Relaxed surfaces of F2Dy2C (P4/nmm)

Miller indices refer to the conventional cell with roughly a = 3.6 Å, c = 10.5 Å. A slab's termination, or an adsorbate's site, needn't be the most stable one. Unless it was free, the lattice is the bulk crystal's, which may come from another functional.

A (320) slab (22 C, 44 Dy and 44 F atoms), relaxed in r2SCAN+rVV10 with the first 40 atoms held:
110
Lattice="10.531 0 0 0 12.988 0 0 0 25.8303" pbc="T T F"
F 0 5.245 11.167
Dy 1.542 11.739 11.167
C 3.827 11.739 11.167
Dy 6.427 11.739 11.167
F 8.743 11.739 11.167
F 1.788 1.249 11.666
Dy 4.104 1.249 11.666
C 6.704 1.249 11.666
Dy 8.989 1.249 11.666
F 0 7.743 11.666
Dy 1.542 3.747 12.166
C 3.827 3.747 12.166
Dy 6.427 3.747 12.166
F 8.743 3.747 12.166
F 0 10.241 12.166
F 1.788 6.244 12.665
Dy 4.104 6.244 12.665
C 6.704 6.244 12.665
Dy 8.989 6.244 12.665
F 0 12.738 12.665
F 0 2.248 13.165
Dy 1.542 8.742 13.165
C 3.827 8.742 13.165
Dy 6.427 8.742 13.165
F 8.743 8.742 13.165
F 0 4.746 13.664
F 1.788 11.24 13.664
Dy 4.104 11.24 13.664
C 6.704 11.24 13.664
Dy 8.989 11.24 13.664
Dy 1.542 0.749 14.164
C 3.827 0.749 14.164
Dy 6.427 0.749 14.164
F 8.743 0.749 14.164
F 0 7.243 14.164
F 1.788 3.247 14.664
Dy 4.104 3.247 14.664
C 6.704 3.247 14.664
Dy 8.989 3.247 14.664
F 0 9.741 14.664
Dy 8.687 7.663 7.299
F 10.525 0.446 7.516
F 8.653 10.036 7.571
Dy 4.227 7.464 7.79
F 1.814 7.484 7.887
C 6.629 7.617 7.866
F 0.041 3.274 8.067
F 9.461 5.766 8.07
Dy 1.714 9.747 8.21
C 3.904 9.721 8.261
Dy 6.383 9.918 8.313
Dy 8.938 12.288 8.61
F 1.8 11.922 8.829
Dy 4.098 12.314 8.812
C 6.658 12.313 8.808
Dy 1.303 1.711 8.912
F 10.176 8.221 8.958
C 3.669 1.714 9.219
Dy 6.406 1.741 9.283
F 8.714 1.684 9.33
Dy 9.02 4.16 9.496
F 10.274 10.671 9.511
Dy 4.102 4.117 9.778
C 6.693 4.131 9.772
F 1.818 4.448 9.813
Dy 1.565 6.661 9.99
C 3.85 6.732 10.031
F 0.028 0.212 10.128
Dy 6.47 6.671 10.101
F 8.691 6.797 10.479
F 1.731 9.304 10.459
F 0.051 2.743 10.613
Dy 4.126 9.24 10.742
Dy 9.004 9.171 10.7
C 6.679 9.298 10.698
C 3.852 5.688 15.132
Dy 6.405 5.746 15.088
Dy 1.527 5.815 15.13
F 10.48 12.243 15.217
F 8.8 5.683 15.371
F 1.84 8.189 15.351
F 10.503 1.786 15.702
Dy 4.061 8.315 15.73
C 6.681 8.255 15.799
Dy 8.966 8.325 15.84
F 8.713 10.538 16.017
C 3.838 10.855 16.059
Dy 6.429 10.869 16.052
F 0.257 4.315 16.32
Dy 1.511 10.826 16.334
F 1.817 0.315 16.5
Dy 4.125 0.257 16.548
C 6.862 0.284 16.611
Dy 9.228 0.287 16.919
F 0.355 6.765 16.873
C 3.873 2.673 17.022
Dy 6.433 2.672 17.018
F 8.731 3.064 17.002
Dy 1.593 2.698 17.22
Dy 4.148 5.068 17.517
Dy 8.817 5.239 17.62
C 6.627 5.265 17.569
F 1.07 9.22 17.761
F 10.49 11.712 17.763
F 8.717 7.502 17.943
C 3.902 7.369 17.964
Dy 6.304 7.523 18.041
F 0.006 1.552 18.314
F 1.878 4.95 18.26
Dy 1.844 7.323 18.531
